Relaxed surfaces of MnSbGa2Ni12 (I4/mmm)

Miller indices refer to the conventional cell with roughly a = 7.2 Å, c = 7.2 Å. A slab's termination, or an adsorbate's site, needn't be the most stable one. Unless it was free, the lattice is the bulk crystal's, which may come from another functional.

A (111) slab (10 Ga, 5 Mn, 60 Ni and 5 Sb atoms, net moment 46.4 μB), relaxed in r2SCAN:
80
Lattice="10.1262 0 0 5.047 8.7789 0 0 0 22.6191" pbc="T T F"
Sb 12.656 7.322 6.875
Mn 5.07 2.933 7.076
Ga 10.135 2.941 7.108
Ga 7.601 7.321 7.108
Ni 1.24 0.718 7.219
Ni 3.831 0.698 7.223
Ni 2.515 2.974 7.223
Ni 6.341 0.756 7.268
Ni 8.891 0.78 7.256
Ni 7.621 2.94 7.271
Ni 3.816 5.12 7.268
Ni 6.347 5.142 7.271
Ni 8.841 5.115 7.256
Ni 11.374 5.088 7.251
Ni 5.108 7.319 7.256
Ni 10.08 7.325 7.251
Ni 5.116 1.482 9.227
Ni 10.096 1.48 9.245
Ni 6.303 3.647 9.194
Ni 3.835 3.696 9.227
Ni 8.897 3.651 9.223
Ni 7.6 5.893 9.223
Ni 12.651 5.872 9.25
Ni 6.315 8.015 9.245
Ni 11.396 8.041 9.25
Ni 13.907 8.046 9.228
Sb 2.533 1.465 9.265
Ga 7.615 1.464 9.265
Ni 11.375 3.701 9.263
Ga 5.064 5.872 9.265
Mn 10.126 5.859 9.262
Ni 8.878 8.017 9.263
Mn 0.016 0.009 11.31
Ga 5.079 0.009 11.31
Ni 7.602 0.03 11.267
Ni 3.828 2.215 11.326
Ni 6.319 2.17 11.289
Ni 8.888 2.178 11.31
Ga 2.54 4.399 11.31
Ni 5.031 4.397 11.289
Sb 7.603 4.399 11.31
Ni 10.175 4.401 11.33
Ni 3.815 6.576 11.267
Ni 6.318 6.619 11.31
Ni 8.887 6.628 11.33
Ni 11.377 6.583 11.293
Ni 11.39 2.222 11.353
Ni 7.603 8.767 11.353
Ni 1.298 0.751 13.391
Ni 3.809 0.756 13.369
Ni 6.328 0.781 13.356
Ni 8.89 0.783 13.374
Ni 2.554 2.926 13.369
Mn 5.079 2.939 13.357
Ni 7.606 2.904 13.396
Ga 10.141 2.925 13.354
Ni 3.831 5.097 13.356
Ni 6.308 5.146 13.396
Ni 11.371 5.101 13.392
Ni 8.902 5.151 13.425
Ni 5.11 7.317 13.374
Ga 7.59 7.334 13.354
Ni 10.09 7.315 13.392
Sb 12.673 7.332 13.354
Ni 8.858 3.656 15.348
Ni 7.584 5.857 15.348
Ni 5.125 1.473 15.368
Ni 10.098 1.479 15.363
Ni 3.831 3.709 15.368
Ni 6.364 3.682 15.363
Ni 11.39 3.678 15.351
Ni 12.691 5.824 15.396
Ni 6.315 8.017 15.363
Ni 8.865 8.041 15.351
Ni 11.374 8.099 15.396
Ni 13.965 8.08 15.401
Ga 7.605 1.476 15.511
Ga 5.07 5.857 15.511
Mn 10.136 5.864 15.543
Sb 2.55 1.475 15.744

A (101) slab (6 Ga, 3 Mn, 36 Ni and 3 Sb atoms, net moment 26.8 μB), relaxed in r2SCAN with the first 16 atoms held:
48
Lattice="6.2043 0 0 2.0593 5.8526 0 0 0 28.1898" pbc="T T F"
Ni 4.185 0.738 12.203
Ni 6.191 2.225 12.205
Ni 2.086 3.703 12.203
Ni 4.154 5.101 12.205
Ni 6.222 4.406 13.411
Mn 0.026 0.019 13.452
Ni 2.095 1.484 13.493
Ga 4.158 2.945 13.452
Ni 4.162 0.789 14.699
Ni 6.231 2.187 14.701
Ni 2.126 3.664 14.699
Ni 4.131 5.152 14.701
Ni 0.066 0.047 15.987
Ga 2.099 1.486 15.984
Ni 4.131 2.926 15.981
Sb 6.231 4.413 15.984
Ni 4.136 0.724 7.268
Ni 6.209 2.225 7.269
Ni 2.056 3.661 7.268
Ni 4.16 5.119 7.269
Ga 0.022 0.016 8.315
Ni 2.067 1.464 8.312
Mn 4.131 2.926 8.376
Ni 6.216 4.403 8.378
Ni 4.195 0.719 9.653
Ni 6.181 2.217 9.653
Ni 2.071 3.719 9.653
Ni 4.143 5.094 9.653
Sb 2.085 1.477 10.911
Ni 4.18 2.96 10.925
Ga 6.216 4.403 10.919
Ni 8.254 5.846 10.907
Ni 4.163 0.788 17.276
Ni 6.247 2.183 17.277
Ni 2.125 3.666 17.276
Ni 4.133 5.168 17.277
Ga 0.039 0.028 18.492
Ni 2.099 1.487 18.522
Mn 4.171 2.954 18.503
Ni 6.242 4.421 18.53
Ni 4.191 0.747 19.791
Ni 6.228 2.229 19.794
Ni 2.095 3.706 19.791
Ni 4.17 5.135 19.794
Ni 0.001 0 20.923
Ni 4.208 2.98 20.953
Ga 6.228 4.411 20.958
Sb 2.111 1.495 21.156

A (211) slab (8 Ga, 4 Mn, 48 Ni and 4 Sb atoms, net moment 35.9 μB), relaxed in r2SCAN with the first 24 atoms held:
64
Lattice="6.2043 0 0 -0.0264 10.1262 0 0 0 25.2915" pbc="T T F"
Ni 2.077 0.054 10.814
Ga 2.073 2.545 10.812
Ni 2.068 5.036 10.811
Sb 2.059 7.608 10.812
Ni 4.145 1.264 11.515
Ni 4.136 3.831 11.508
Ni 4.159 6.327 11.553
Ni 4.159 8.894 11.558
Ga 0.013 0.016 12.275
Ni 0.04 2.545 12.252
Mn 0 5.079 12.275
Ni 6.164 7.614 12.299
Ni 2.046 1.264 12.993
Ni 2.045 3.831 12.997
Ni 2.068 6.328 13.043
Ni 2.059 8.895 13.036
Sb 4.145 2.55 13.739
Ni 4.136 5.123 13.74
Ga 4.132 7.614 13.739
Ni 4.128 10.104 13.737
Ni 0 6.332 14.441
Ni -0.009 8.9 14.434
Ni 0.04 1.269 14.48
Ni 0.04 3.837 14.484
Ni 4.158 1.266 7.356
Ni 4.176 3.823 7.384
Ni 4.267 6.386 7.381
Ni 4.226 8.81 7.355
Sb 0.159 2.542 7.581
Ga 0.143 7.609 7.805
Ni 0.038 5.114 7.972
Ni -0.002 10.097 7.971
Ni 2.089 1.268 8.64
Ni 2.098 3.813 8.644
Ni 2.097 6.323 8.564
Ni 2.07 8.902 8.566
Mn 4.137 0.009 9.4
Ni 4.147 2.534 9.398
Ga 4.131 5.076 9.417
Ni 4.184 7.609 9.389
Ni 0.017 1.295 10.076
Ni 0.013 3.793 10.066
Ni -0.016 6.325 10.071
Ni 6.18 8.89 10.079
Mn 2.081 0.023 15.17
Ni 2.024 2.555 15.198
Ga 2.094 5.08 15.153
Ni 2.063 7.614 15.168
Ni 4.168 1.267 15.918
Ni 4.162 6.334 15.906
Ni 4.135 8.888 15.87
Ni 4.189 3.849 15.956
Ni 0.077 5.029 16.63
Ni 6.184 0.063 16.669
Ga 0.015 2.565 16.778
Sb 0.011 7.575 16.939
Ni 2.048 1.309 17.286
Ni 2.118 3.819 17.292
Ni 2.142 6.282 17.293
Ni 2.054 8.931 17.286
Ni 4.038 2.486 17.94
Ga 4.013 0.04 18.025
Ni 3.964 7.7 17.951
Mn 4.184 5.084 18.094

A (110) slab (6 Ga, 3 Mn, 36 Ni and 3 Sb atoms, net moment 26.8 μB), relaxed in r2SCAN with the first 16 atoms held:
48
Lattice="6.2043 0 0 -2.0857 5.8432 0 0 0 28.2038" pbc="T T F"
Ni 2.099 0.74 12.211
Ni -0.009 2.226 12.211
Ni 4.128 3.618 12.211
Ni 2.019 5.104 12.211
Ni 2.059 2.922 13.424
Ni 0 0 13.49
Ga 4.132 1.461 13.457
Ga -0.013 4.382 13.457
Ni 2.068 0.696 14.703
Ni -0.04 2.182 14.703
Ni 4.159 3.661 14.703
Ni 2.05 5.147 14.703
Mn 0 0 15.993
Ni 4.159 1.442 15.993
Sb 2.059 2.922 15.993
Ni -0.04 4.402 15.993
Ni 2.059 0.742 7.28
Ni 0.006 2.188 7.28
Ni 4.112 3.655 7.28
Ni 2.06 5.102 7.28
Ni 0 0 8.316
Ga 4.132 1.461 8.332
Ga -0.014 4.383 8.332
Ni 2.059 2.922 8.363
Ni 2.105 0.744 9.646
Ni -0.007 2.232 9.646
Ni 4.126 3.611 9.646
Ni 2.014 5.099 9.646
Sb 0 0 10.908
Ni 4.111 1.476 10.909
Mn 2.059 2.922 10.921
Ni 0.008 4.368 10.909
Ni 2.062 0.699 17.287
Ni -0.035 2.177 17.287
Ni 4.154 3.666 17.287
Ni 2.056 5.145 17.287
Ni 0 0 18.538
Ga 4.138 1.456 18.482
Ga -0.02 4.387 18.482
Ni 2.059 2.922 18.575
Ni 2.088 0.749 19.798
Ni 0.004 2.218 19.798
Ni 4.115 3.625 19.798
Ni 2.031 5.094 19.798
Ni 4.142 1.454 20.891
Ni -0.023 4.39 20.891
Mn 2.059 2.922 21.074
Sb 0 0 21.193
